Relaxed structures from a DFT study of Si on B's site in Al7BN8 (Cm)

They can include metastable forms and reference structures, such as a clean host or a free molecule. Learned potentials proposed many of the starting structures, and made any amorphous part.

A periodic cell (Al42B5N48Si, charge +1), relaxed in HSE06:
96
Lattice="9.7657 0 0.0055 4.8829 -9.1373 0.0027 -0.0177 0 -10.5579" pbc="T T T"
Al 5.004 -6.087 -10.541
N 12.896 -6.094 -10.534
Al 9.887 -3.051 -10.538
N 8.013 -3.044 -10.536
N 3.123 -0.001 -10.527
Al 5.006 0 -10.541
Al 7.363 -7.619 -9.695
Al 12.249 -7.584 -9.66
Al 7.366 -1.555 -9.663
Al 2.481 -1.519 -9.697
N 5.486 -7.639 -9.63
N 10.371 -7.586 -9.645
Al 2.484 -4.613 -9.65
N 10.369 -4.594 -9.629
N 5.486 -4.544 -9.631
Al 7.367 -4.525 -9.647
N 5.487 -1.551 -9.649
N 10.369 -1.499 -9.628
Al 4.895 -7.574 -7.874
Al 9.891 -7.596 -7.867
Al 4.949 -4.586 -7.858
Al 9.832 -4.552 -7.855
Al 9.778 -1.564 -7.872
Al 5.009 -1.542 -7.87
N 7.951 -7.662 -7.841
N 12.763 -7.486 -7.797
N 3.031 -4.721 -7.799
N 7.914 -4.418 -7.796
N 7.88 -1.652 -7.8
N 3.069 -1.476 -7.844
N 5.539 -6.1 -6.995
N 10.589 -6.077 -7.003
B 12.212 -6.089 -6.99
Al 7.374 -6.035 -6.973
Al 2.491 -3.103 -6.977
N 5.706 -3.06 -7.006
B 7.329 -3.049 -6.993
N 10.422 -3.037 -6.992
N 0.716 0 -7.018
Si 2.492 -0.001 -7.008
N 5.506 0 -6.99
Al 7.361 0 -6.976
N 12.741 -6.093 -5.402
N 7.858 -3.045 -5.405
Al 4.874 -6.093 -5.275
N 8.014 -6.095 -5.254
Al 5.013 -3.053 -5.25
N 3.131 -3.042 -5.257
Al 9.757 -3.045 -5.272
N 3.013 0 -5.304
Al 9.896 -6.085 -5.247
Al 0.077 0 -5.223
Al 4.929 0 -5.236
N 7.984 0 -5.247
N 5.494 -7.594 -4.353
Al 12.257 -7.638 -4.35
N 5.496 -4.6 -4.357
Al 7.378 -4.597 -4.36
Al 2.496 -4.541 -4.363
N 10.379 -4.537 -4.354
Al 7.375 -1.501 -4.353
N 10.377 -1.544 -4.351
Al 7.373 -7.55 -4.313
N 10.38 -7.627 -4.342
Al 2.49 -1.587 -4.316
N 5.497 -1.511 -4.345
Al 4.957 -7.625 -2.567
Al 9.848 -7.599 -2.562
Al 4.962 -4.559 -2.577
Al 9.845 -4.579 -2.574
Al 4.965 -1.539 -2.565
Al 9.84 -1.513 -2.564
N 12.807 -7.746 -2.511
N 7.927 -7.476 -2.496
N 7.925 -4.7 -2.519
N 3.042 -4.439 -2.522
N 3.044 -1.662 -2.499
N 7.925 -1.392 -2.514
N 5.718 -6.091 -1.735
B 7.345 -6.08 -1.717
N 10.436 -6.086 -1.711
Al 12.274 -6.09 -1.7
B 2.462 -3.059 -1.72
N 5.553 -3.051 -1.713
Al 7.391 -3.048 -1.703
N 10.601 -3.046 -1.733
N 0.67 0 -1.713
Al 2.509 0 -1.701
N 5.716 0 -1.736
B 7.344 0 -1.721
N 7.868 -6.075 -0.132
N 2.986 -3.063 -0.135
N 7.869 -0.001 -0.127
Al 9.77 -6.083 -0.002
Al 4.887 -3.055 -0.005
Al 0 0 -0.003

A periodic cell (Al42B5N48Si, charge -1), relaxed in HSE06:
96
Lattice="9.7657 0 0.0055 4.8829 -9.1373 0.0027 -0.0177 0 -10.5579" pbc="T T T"
Al 5.003 -6.095 -10.522
Al 9.778 -6.095 -10.542
N 12.895 -6.142 -10.504
Al 4.896 -3.044 -10.545
N 8.012 -2.995 -10.507
Al 9.885 -3.044 -10.519
N 3.149 -0.001 -10.517
Al 5.047 0 -10.544
Al 9.689 -0.001 -10.486
Al 7.385 -7.617 -9.677
Al 2.503 -1.522 -9.679
Al 12.32 -7.722 -9.573
N 5.523 -7.621 -9.629
N 10.4 -7.592 -9.64
Al 2.491 -4.637 -9.633
N 10.371 -4.594 -9.62
N 5.489 -4.545 -9.622
Al 7.374 -4.5 -9.63
N 5.516 -1.546 -9.644
N 10.406 -1.517 -9.625
Al 7.436 -1.415 -9.577
Al 4.804 -7.646 -7.895
Al 9.947 -7.583 -7.857
Al 5.065 -1.556 -7.859
Al 9.686 -1.493 -7.893
N 7.986 -7.671 -7.828
N 3.02 -4.646 -7.787
Al 4.931 -4.616 -7.845
N 7.905 -4.491 -7.783
Al 9.814 -4.523 -7.842
N 3.105 -1.466 -7.83
N 12.704 -7.266 -7.683
N 7.819 -1.871 -7.687
Al 7.446 0 -7.173
N 5.519 -6.145 -6.997
Al 7.356 -6.081 -6.966
N 10.558 -6.024 -6.976
B 12.203 -6.01 -6.961
Al 2.472 -3.056 -6.969
N 5.675 -3.115 -6.978
B 7.319 -3.128 -6.963
N 10.401 -2.992 -6.995
N 0.764 -0.001 -6.986
Si 2.52 0 -6.999
N 5.548 0 -7.002
N 12.738 -6.038 -5.355
N 7.855 -3.099 -5.359
Al 4.867 -6.101 -5.274
Al 9.75 -3.037 -5.272
N 3.044 0 -5.288
Al 4.966 0 -5.26
N 7.984 0 -5.327
N 7.995 -6.104 -5.232
Al 9.877 -6.068 -5.238
Al 4.994 -3.071 -5.241
N 3.112 -3.033 -5.236
Al 0.072 -0.001 -5.232
N 10.381 -7.618 -4.356
Al 12.263 -7.632 -4.412
N 5.498 -1.52 -4.359
Al 7.38 -1.506 -4.415
N 5.498 -7.602 -4.342
Al 7.373 -7.564 -4.301
N 5.485 -4.611 -4.334
Al 7.368 -4.611 -4.325
Al 2.485 -4.527 -4.327
N 10.368 -4.526 -4.331
Al 2.49 -1.574 -4.304
N 10.38 -1.536 -4.34
N 12.806 -7.729 -2.582
Al 4.953 -7.635 -2.556
Al 9.849 -7.598 -2.574
Al 4.959 -4.563 -2.555
Al 9.842 -4.575 -2.552
Al 4.966 -1.541 -2.577
Al 9.836 -1.503 -2.553
N 7.924 -1.41 -2.585
N 7.927 -7.476 -2.484
N 7.923 -4.7 -2.486
N 3.04 -4.438 -2.489
N 3.044 -1.662 -2.487
N 5.692 0 -1.778
B 7.351 0 -1.797
N 5.718 -6.093 -1.721
B 7.354 -6.075 -1.692
N 10.441 -6.091 -1.706
Al 12.283 -6.122 -1.678
B 2.471 -3.064 -1.695
N 5.558 -3.046 -1.709
Al 7.4 -3.016 -1.682
N 10.6 -3.045 -1.718
N 0.664 0 -1.679
Al 2.503 0 -1.674
N 7.838 0 -0.34
N 7.888 -6.066 -0.122
N 3.005 -3.073 -0.125

A periodic cell (Al42B5N48Si, net moment 1 μB), relaxed in HSE06:
96
Lattice="9.7657 0 0.0055 4.8829 -9.1373 0.0027 -0.0177 0 -10.5579" pbc="T T T"
Al 4.885 -3.05 -10.551
Al 5.005 -6.089 -10.529
Al 9.767 -6.089 -10.548
N 12.896 -6.116 -10.517
Al 9.888 -3.05 -10.526
N 8.013 -3.022 -10.519
N 3.137 -0.001 -10.518
Al 5.027 -0.001 -10.538
Al 9.72 -0.001 -10.512
Al 7.375 -7.618 -9.683
Al 2.492 -1.521 -9.685
N 5.506 -7.626 -9.628
N 10.389 -7.589 -9.64
Al 12.286 -7.643 -9.618
Al 2.489 -4.622 -9.637
N 10.371 -4.595 -9.621
N 5.489 -4.544 -9.623
Al 7.372 -4.515 -9.634
N 5.505 -1.549 -9.643
Al 7.402 -1.495 -9.621
N 10.389 -1.512 -9.625
Al 4.851 -7.613 -7.881
Al 9.919 -7.59 -7.859
Al 5.037 -1.549 -7.861
Al 9.734 -1.525 -7.88
N 7.97 -7.668 -7.832
N 3.026 -4.682 -7.789
Al 4.941 -4.602 -7.847
N 7.91 -4.456 -7.786
Al 9.824 -4.537 -7.845
N 3.089 -1.47 -7.834
N 12.731 -7.358 -7.729
N 7.847 -1.778 -7.732
Al 7.408 0 -7.066
N 5.529 -6.126 -6.993
Al 7.365 -6.059 -6.966
N 10.572 -6.05 -6.986
B 12.208 -6.051 -6.974
Al 2.482 -3.079 -6.97
N 5.689 -3.088 -6.988
B 7.325 -3.087 -6.976
N 10.411 -3.012 -6.991
N 0.744 -0.001 -6.994
Si 2.509 0 -6.998
N 5.532 0 -6.994
N 12.74 -6.065 -5.374
N 7.857 -3.073 -5.378
Al 4.871 -6.098 -5.271
Al 9.754 -3.04 -5.269
N 3.032 0 -5.291
N 7.985 0 -5.285
N 8.005 -6.1 -5.24
Al 9.887 -6.076 -5.24
Al 5.004 -3.062 -5.242
N 3.122 -3.038 -5.243
Al 0.077 -0.001 -5.221
Al 4.951 0 -5.245
Al 12.262 -7.634 -4.376
Al 7.379 -1.504 -4.379
N 5.497 -7.598 -4.343
Al 7.374 -7.557 -4.303
N 10.382 -7.622 -4.346
N 5.491 -4.606 -4.343
Al 7.374 -4.604 -4.34
Al 2.491 -4.533 -4.343
N 10.374 -4.532 -4.34
Al 2.491 -1.581 -4.306
N 5.499 -1.515 -4.349
N 10.38 -1.54 -4.34
Al 4.957 -7.631 -2.557
Al 9.849 -7.598 -2.565
Al 4.962 -4.561 -2.563
Al 9.844 -4.577 -2.561
Al 4.967 -1.54 -2.568
Al 9.84 -1.508 -2.554
N 12.808 -7.737 -2.542
N 7.929 -7.478 -2.486
N 7.925 -4.701 -2.499
N 3.042 -4.436 -2.502
N 3.046 -1.66 -2.49
N 7.926 -1.401 -2.545
N 5.704 0 -1.753
B 7.348 0 -1.752
N 5.719 -6.091 -1.725
B 7.351 -6.076 -1.702
N 10.44 -6.089 -1.706
Al 12.28 -6.104 -1.688
B 2.469 -3.062 -1.705
N 5.557 -3.049 -1.709
Al 7.397 -3.034 -1.691
N 10.601 -3.047 -1.722
N 0.667 0 -1.689
Al 2.506 -0.001 -1.683
N 7.851 0 -0.24
N 7.88 -6.071 -0.125
N 2.998 -3.068 -0.127

A periodic cell (Al42B5N48Si, charge +1), relaxed in DD-RSH-CAM:
96
Lattice="9.7657 0 0.0055 4.8829 -9.1373 0.0027 -0.0177 0 -10.5579" pbc="T T T"
Al 5.002 -6.087 -10.54
N 12.893 -6.094 -10.533
Al 9.884 -3.051 -10.537
N 8.01 -3.044 -10.536
N 3.121 0 -10.528
Al 5.004 0 -10.54
Al 7.362 -7.621 -9.695
Al 12.248 -7.583 -9.66
Al 2.482 -4.612 -9.651
Al 7.365 -1.555 -9.664
Al 2.479 -1.518 -9.698
N 5.486 -7.638 -9.631
N 10.371 -7.587 -9.645
N 10.368 -4.593 -9.63
N 5.486 -4.545 -9.632
Al 7.365 -4.525 -9.648
N 5.487 -1.551 -9.648
N 10.369 -1.5 -9.629
Al 4.898 -7.573 -7.874
Al 9.892 -7.598 -7.867
Al 4.95 -4.587 -7.859
Al 9.833 -4.552 -7.856
Al 9.781 -1.565 -7.872
Al 5.01 -1.54 -7.87
N 7.951 -7.664 -7.84
N 12.766 -7.487 -7.798
N 3.032 -4.717 -7.8
N 7.915 -4.421 -7.797
N 7.883 -1.65 -7.801
N 3.068 -1.474 -7.843
N 5.539 -6.099 -6.995
N 10.588 -6.078 -7.003
B 12.212 -6.088 -6.99
Al 7.373 -6.036 -6.972
Al 2.49 -3.102 -6.975
N 5.705 -3.059 -7.006
B 7.329 -3.049 -6.992
N 10.422 -3.038 -6.992
N 0.719 0 -7.017
Si 2.493 -0.001 -7.008
N 5.508 0 -6.99
Al 7.363 0 -6.976
N 12.744 -6.093 -5.4
N 7.861 -3.045 -5.403
Al 4.875 -6.093 -5.275
N 8.012 -6.095 -5.254
N 3.129 -3.043 -5.257
Al 9.758 -3.046 -5.272
N 3.014 0 -5.307
Al 9.894 -6.085 -5.247
Al 5.011 -3.053 -5.249
Al 0.077 0 -5.222
Al 4.929 0 -5.238
N 7.984 0 -5.247
N 5.494 -7.594 -4.354
Al 12.257 -7.638 -4.351
N 5.496 -4.599 -4.357
Al 7.377 -4.597 -4.361
Al 2.495 -4.541 -4.363
N 10.379 -4.539 -4.354
Al 7.374 -1.5 -4.354
N 10.377 -1.543 -4.351
Al 7.372 -7.55 -4.315
N 10.38 -7.627 -4.343
Al 2.489 -1.588 -4.318
N 5.498 -1.511 -4.346
Al 4.958 -7.626 -2.568
Al 9.849 -7.598 -2.563
Al 4.963 -4.558 -2.577
Al 9.845 -4.58 -2.575
Al 4.966 -1.54 -2.566
Al 9.841 -1.512 -2.565
N 12.808 -7.744 -2.512
N 7.928 -7.479 -2.499
N 7.925 -4.697 -2.52
N 3.043 -4.441 -2.522
N 3.045 -1.659 -2.502
N 7.926 -1.395 -2.515
N 5.716 -6.091 -1.734
B 7.344 -6.08 -1.716
N 10.436 -6.086 -1.71
Al 12.273 -6.09 -1.699
B 2.461 -3.058 -1.718
N 5.553 -3.051 -1.714
Al 7.39 -3.048 -1.702
N 10.599 -3.046 -1.731
N 0.67 0 -1.713
Al 2.507 0 -1.701
N 5.714 0 -1.734
B 7.343 0 -1.72
N 7.87 -6.077 -0.129
N 2.988 -3.062 -0.132
N 7.871 -0.001 -0.125
Al 9.771 -6.084 -0.002
Al 4.888 -3.055 -0.005
Al 0.001 0 -0.003

A periodic cell (Al42B5N48Si, charge -1), relaxed in DD-RSH-CAM:
96
Lattice="9.7657 0 0.0055 4.8829 -9.1373 0.0027 -0.0177 0 -10.5579" pbc="T T T"
Al 5.001 -6.094 -10.522
Al 9.778 -6.094 -10.542
N 12.893 -6.139 -10.505
Al 4.896 -3.045 -10.546
N 8.01 -2.998 -10.508
Al 9.883 -3.045 -10.519
N 3.144 -0.001 -10.518
Al 5.043 -0.001 -10.542
Al 9.69 -0.001 -10.488
Al 7.382 -7.618 -9.679
Al 2.499 -1.522 -9.681
Al 12.315 -7.717 -9.575
N 5.521 -7.62 -9.63
N 10.396 -7.593 -9.64
Al 2.49 -4.636 -9.633
N 10.372 -4.593 -9.62
N 5.49 -4.545 -9.623
Al 7.374 -4.501 -9.63
N 5.512 -1.546 -9.644
N 10.404 -1.519 -9.627
Al 7.432 -1.42 -9.579
Al 4.808 -7.641 -7.894
Al 9.945 -7.586 -7.857
Al 5.063 -1.553 -7.859
Al 9.69 -1.497 -7.892
N 7.982 -7.674 -7.828
N 3.021 -4.644 -7.787
Al 4.933 -4.614 -7.845
N 7.906 -4.492 -7.784
Al 9.816 -4.525 -7.842
N 3.101 -1.464 -7.83
N 12.707 -7.268 -7.684
N 7.822 -1.867 -7.688
Al 7.444 0.001 -7.166
N 5.52 -6.141 -6.996
Al 7.356 -6.08 -6.966
N 10.557 -6.028 -6.976
B 12.205 -6.014 -6.962
Al 2.473 -3.057 -6.969
N 5.674 -3.112 -6.978
B 7.321 -3.123 -6.965
N 10.402 -2.997 -6.993
N 0.764 -0.001 -6.986
Si 2.518 0 -6.998
N 5.546 0 -7
N 12.74 -6.039 -5.353
N 7.857 -3.098 -5.357
Al 4.868 -6.1 -5.273
Al 9.751 -3.038 -5.271
N 3.045 0 -5.29
Al 4.966 -0.001 -5.259
N 7.985 0 -5.322
N 7.995 -6.104 -5.233
Al 9.878 -6.07 -5.238
Al 4.994 -3.069 -5.24
N 3.112 -3.034 -5.236
Al 0.073 -0.001 -5.232
N 10.383 -7.619 -4.356
Al 12.264 -7.633 -4.409
N 5.5 -1.52 -4.359
Al 7.381 -1.505 -4.412
N 5.499 -7.603 -4.343
Al 7.373 -7.563 -4.302
N 5.487 -4.609 -4.335
Al 7.369 -4.61 -4.327
Al 2.486 -4.527 -4.329
N 10.369 -4.529 -4.332
Al 2.49 -1.575 -4.305
N 10.382 -1.536 -4.34
N 12.808 -7.726 -2.581
Al 4.954 -7.635 -2.558
Al 9.851 -7.598 -2.574
Al 4.961 -4.562 -2.556
Al 9.844 -4.577 -2.554
Al 4.968 -1.54 -2.577
Al 9.837 -1.504 -2.555
N 7.925 -1.412 -2.584
N 7.929 -7.478 -2.487
N 7.925 -4.698 -2.488
N 3.042 -4.439 -2.491
N 3.046 -1.659 -2.49
N 5.69 0 -1.774
B 7.352 0 -1.79
N 5.715 -6.092 -1.72
B 7.353 -6.074 -1.693
N 10.441 -6.092 -1.706
Al 12.282 -6.12 -1.678
B 2.47 -3.063 -1.695
N 5.559 -3.046 -1.71
Al 7.399 -3.017 -1.682
N 10.598 -3.047 -1.717
N 0.665 0 -1.683
Al 2.502 0 -1.675
N 7.839 0 -0.334
N 7.888 -6.067 -0.121
N 3.006 -3.071 -0.124

A periodic cell (Al42B5N48Si, net moment 1 μB), relaxed in DD-RSH-CAM:
96
Lattice="9.7657 0 0.0055 4.8829 -9.1373 0.0027 -0.0177 0 -10.5579" pbc="T T T"
Al 4.885 -3.05 -10.551
Al 5.004 -6.088 -10.528
Al 9.767 -6.089 -10.549
N 12.894 -6.114 -10.517
Al 9.886 -3.051 -10.526
N 8.011 -3.024 -10.52
N 3.134 -0.001 -10.518
Al 5.024 -0.001 -10.537
Al 9.721 -0.001 -10.514
Al 7.373 -7.618 -9.684
Al 2.491 -1.521 -9.686
N 5.505 -7.625 -9.629
N 10.387 -7.59 -9.639
Al 12.283 -7.639 -9.619
Al 2.488 -4.622 -9.638
N 10.372 -4.594 -9.622
N 5.489 -4.544 -9.624
Al 7.371 -4.516 -9.635
N 5.504 -1.548 -9.643
Al 7.4 -1.498 -9.623
N 10.388 -1.513 -9.626
Al 4.855 -7.611 -7.881
Al 9.918 -7.592 -7.859
Al 5.036 -1.547 -7.862
Al 9.737 -1.528 -7.879
N 7.968 -7.67 -7.831
N 3.027 -4.679 -7.79
Al 4.942 -4.601 -7.848
N 7.911 -4.458 -7.787
Al 9.825 -4.538 -7.845
N 3.086 -1.468 -7.833
N 12.733 -7.362 -7.73
N 7.849 -1.775 -7.734
Al 7.407 0 -7.06
N 5.53 -6.123 -6.993
Al 7.365 -6.059 -6.966
N 10.571 -6.053 -6.986
B 12.209 -6.054 -6.975
Al 2.482 -3.079 -6.969
N 5.689 -3.086 -6.988
B 7.326 -3.083 -6.977
N 10.412 -3.015 -6.991
N 0.745 -0.001 -6.993
Si 2.508 0 -6.998
N 5.532 0 -6.993
N 12.742 -6.065 -5.372
N 7.859 -3.072 -5.376
Al 4.873 -6.097 -5.271
Al 9.755 -3.041 -5.269
N 3.033 0 -5.294
N 7.986 0 -5.281
N 8.004 -6.1 -5.24
Al 9.886 -6.078 -5.24
Al 5.003 -3.061 -5.242
N 3.121 -3.038 -5.243
Al 0.077 -0.001 -5.22
Al 4.95 0 -5.245
Al 12.262 -7.634 -4.375
Al 7.379 -1.503 -4.378
N 5.498 -7.598 -4.343
Al 7.374 -7.557 -4.305
N 10.383 -7.623 -4.346
N 5.492 -4.604 -4.343
Al 7.373 -4.604 -4.342
Al 2.491 -4.534 -4.344
N 10.375 -4.534 -4.341
Al 2.491 -1.581 -4.308
N 5.5 -1.515 -4.349
N 10.38 -1.54 -4.341
Al 4.958 -7.631 -2.558
Al 9.851 -7.598 -2.565
Al 4.963 -4.56 -2.564
Al 9.846 -4.579 -2.562
Al 4.968 -1.54 -2.569
Al 9.84 -1.508 -2.555
N 12.809 -7.735 -2.542
N 7.93 -7.48 -2.489
N 7.926 -4.699 -2.501
N 3.043 -4.438 -2.503
N 3.047 -1.658 -2.493
N 7.926 -1.403 -2.545
N 5.702 0 -1.75
N 5.716 -6.09 -1.724
B 7.35 -6.076 -1.702
N 10.44 -6.089 -1.706
Al 12.278 -6.103 -1.687
B 2.468 -3.062 -1.705
N 5.557 -3.048 -1.709
Al 7.396 -3.034 -1.69
N 10.599 -3.047 -1.721
N 0.667 0 -1.69
Al 2.504 -0.001 -1.684
B 7.348 0 -1.747
N 7.853 0 -0.235
N 7.882 -6.072 -0.123
N 2.999 -3.066 -0.126
